Relaxed structures: FeBi2F8

Films of FeBi2F8 with (010) faces were cut to different thicknesses. Each has the bulk's composition, and bare surfaces. Indices refer to the conventional cell of the ordered crystal (C2/m). The in-plane lattice was held at the bulk's, and all atoms relaxed.

The (010) surface of FeBi2F8 (C2/m), 3.7 Å film, spin-polarized, relaxed in HSE06:
11
Lattice="9.4824 0.0379 0 -0.7044 4.7236 0 0 0 15.7342" pbc="T T F"
F 6.033 1.76 6.516
F 2.745 3.002 6.516
F 3.467 0.666 7.867
Bi 7.445 1.103 7.867
F 0.708 1.542 7.867
Fe 4.389 2.381 7.867
F 8.07 3.219 7.867
Bi 1.333 3.659 7.867
F 5.311 4.095 7.867
F 6.033 1.76 9.218
F 2.745 3.002 9.218

The (010) surface of FeBi2F8 (C2/m), 3.7 Å film, spin-polarized, relaxed in PBEsol:
11
Lattice="9.4314 -0.0009 0 -0.7195 4.6033 0 0 0 15.7342" pbc="T T F"
F 5.997 1.746 6.503
F 2.715 2.856 6.503
F 3.475 0.613 7.867
Bi 7.418 1.071 7.867
F 0.645 1.385 7.867
Fe 4.356 2.301 7.867
F 8.067 3.217 7.867
Bi 1.294 3.532 7.867
F 5.236 3.989 7.867
F 5.997 1.746 9.231
F 2.715 2.856 9.231

The (010) surface of FeBi2F8 (C2/m), 3.7 Å film, spin-polarized, relaxed in r2SCAN:
11
Lattice="9.4508 0.0056 0 -0.7178 4.6266 0 0 0 15.7342" pbc="T T F"
F 6.012 1.748 6.515
F 2.721 2.884 6.515
F 3.486 0.611 7.867
Bi 7.43 1.067 7.867
F 0.678 1.427 7.867
Fe 4.366 2.316 7.867
F 8.055 3.205 7.867
Bi 1.303 3.565 7.867
F 5.247 4.021 7.867
F 6.012 1.748 9.22
F 2.721 2.884 9.22

The (010) surface of FeBi2F8 (C2/m), 7.3 Å film, spin-polarized, relaxed in HSE06:
22
Lattice="9.4824 0.0379 0 -0.7044 4.7236 0 0 0 19.3894" pbc="T T F"
F 6.026 1.753 6.534
F 2.752 3.009 6.534
Fe 4.389 2.381 7.697
F 0.69 1.528 7.837
F 8.088 3.233 7.837
F 3.438 0.664 7.897
Bi 7.531 1.043 7.863
Bi 1.247 3.718 7.863
F 5.34 4.098 7.897
F 5.943 1.758 9.186
F 2.835 3.003 9.186
F 7.928 0.66 10.203
F 0.85 4.101 10.203
Bi 6.34 1.375 11.526
F 0.951 1.717 11.492
F 7.827 3.044 11.492
Bi 2.438 3.386 11.526
F 3.699 0.852 11.553
F 5.079 3.909 11.553
Fe 0 0 11.693
F 7.846 0.666 12.855
F 0.932 4.096 12.855

The (010) surface of FeBi2F8 (C2/m), 7.3 Å film, spin-polarized, relaxed in PBEsol:
22
Lattice="9.4314 -0.0009 0 -0.7195 4.6033 0 0 0 19.3894" pbc="T T F"
F 5.966 1.719 6.586
F 2.746 2.883 6.586
Fe 4.356 2.301 7.724
F 0.636 1.367 7.847
F 8.076 3.235 7.847
Bi 7.53 0.96 7.893
Bi 1.182 3.642 7.893
F 3.443 0.619 7.968
F 5.269 3.984 7.968
F 5.894 1.731 9.231
F 2.817 2.872 9.231
F 7.893 0.569 10.158
F 0.819 4.033 10.158
F 0.913 1.683 11.421
F 7.799 2.92 11.421
F 3.72 0.934 11.542
Bi 6.257 1.34 11.496
Bi 2.454 3.262 11.496
F 4.992 3.669 11.542
Fe 0 0 11.665
F 7.821 0.581 12.803
F 0.891 4.021 12.803

The (010) surface of FeBi2F8 (C2/m), 7.3 Å film, spin-polarized, relaxed in r2SCAN:
22
Lattice="9.4508 0.0056 0 -0.7178 4.6266 0 0 0 19.3894" pbc="T T F"
F 5.981 1.74 6.594
F 2.752 2.892 6.594
Fe 4.366 2.316 7.764
Bi 7.532 0.973 7.889
F 0.666 1.415 7.911
F 8.067 3.218 7.911
Bi 1.201 3.659 7.889
F 3.457 0.608 7.996
F 5.276 4.024 7.996
F 5.924 1.744 9.232
F 2.809 2.888 9.232
F 7.893 0.578 10.157
F 0.84 4.054 10.157
F 0.91 1.708 11.394
F 7.823 2.924 11.394
F 3.7 0.902 11.479
Bi 6.285 1.349 11.5
Bi 2.448 3.283 11.5
F 5.033 3.731 11.479
Fe 0 0 11.626
F 7.836 0.581 12.795
F 0.897 4.051 12.795

The (010) surface of FeBi2F8 (C2/m), 11.0 Å film, spin-polarized, relaxed in HSE06:
33
Lattice="9.4824 0.0379 0 -0.7044 4.7236 0 0 0 23.0446" pbc="T T F"
F 6.022 1.769 6.568
F 2.756 2.993 6.568
Fe 4.389 2.381 7.693
Bi 7.556 1.03 7.889
F 0.675 1.511 7.874
F 8.103 3.25 7.874
Bi 1.222 3.731 7.889
F 3.441 0.647 7.96
F 5.336 4.114 7.96
F 5.949 1.81 9.205
F 2.829 2.951 9.205
F 8.02 0.726 10.144
F 0.758 4.036 10.144
Fe 0 0 11.522
F 3.732 1.235 11.522
Bi 6.206 1.604 11.522
F 1.044 1.681 11.522
F 7.734 3.081 11.522
Bi 2.572 3.157 11.522
F 5.046 3.527 11.522
F 8.02 0.726 12.901
F 0.758 4.036 12.901
F 5.949 1.81 13.84
F 2.829 2.951 13.84
F 3.441 0.647 15.084
F 5.336 4.114 15.084
Bi 7.556 1.03 15.155
F 0.675 1.511 15.17
F 8.103 3.25 15.17
Bi 1.222 3.731 15.155
Fe 4.389 2.381 15.352
F 6.022 1.769 16.476
F 2.756 2.993 16.476

The (010) surface of FeBi2F8 (C2/m), 11.0 Å film, spin-polarized, relaxed in PBEsol:
33
Lattice="9.4314 -0.0009 0 -0.7195 4.6033 0 0 0 23.0446" pbc="T T F"
F 5.967 1.73 6.594
F 2.745 2.872 6.594
Fe 4.356 2.301 7.714
Bi 7.535 0.957 7.905
F 0.634 1.368 7.878
F 8.078 3.234 7.878
Bi 1.176 3.646 7.905
F 3.454 0.608 7.988
F 5.258 3.995 7.988
F 5.899 1.765 9.226
F 2.813 2.838 9.226
F 7.959 0.621 10.154
F 0.752 3.981 10.154
Fe 0 0 11.522
F 3.721 1.1 11.522
Bi 6.153 1.459 11.522
F 0.972 1.664 11.522
F 7.74 2.938 11.522
Bi 2.559 3.143 11.522
F 4.991 3.503 11.522
F 7.959 0.621 12.891
F 0.752 3.981 12.891
F 5.899 1.765 13.819
F 2.813 2.838 13.819
F 3.454 0.608 15.057
Bi 7.535 0.957 15.139
Bi 1.176 3.646 15.139
F 5.258 3.995 15.057
F 0.634 1.368 15.166
F 8.078 3.234 15.166
Fe 4.356 2.301 15.331
F 5.967 1.73 16.451
F 2.745 2.872 16.451

The (010) surface of FeBi2F8 (C2/m), 11.0 Å film, spin-polarized, relaxed in r2SCAN:
33
Lattice="9.4508 0.0056 0 -0.7178 4.6266 0 0 0 23.0446" pbc="T T F"
F 5.983 1.752 6.607
F 2.75 2.88 6.607
Fe 4.366 2.316 7.753
Bi 7.545 0.968 7.905
F 0.659 1.413 7.942
F 8.074 3.219 7.942
Bi 1.188 3.665 7.905
F 3.465 0.596 8.036
F 5.268 4.037 8.036
F 5.933 1.787 9.228
F 2.8 2.845 9.228
F 7.981 0.635 10.141
F 0.752 3.997 10.141
Fe 0 0 11.522
F 3.706 1.151 11.522
Bi 6.172 1.489 11.522
F 0.987 1.681 11.522
F 7.746 2.952 11.522
Bi 2.561 3.143 11.522
F 5.027 3.482 11.522
F 7.981 0.635 12.903
F 0.752 3.997 12.903
F 5.933 1.787 13.817
F 2.8 2.845 13.817
F 3.465 0.596 15.009
F 5.268 4.037 15.009
Bi 7.545 0.968 15.14
F 0.659 1.413 15.103
F 8.074 3.219 15.103
Bi 1.188 3.665 15.14
Fe 4.366 2.316 15.291
F 5.983 1.752 16.437
F 2.75 2.88 16.437
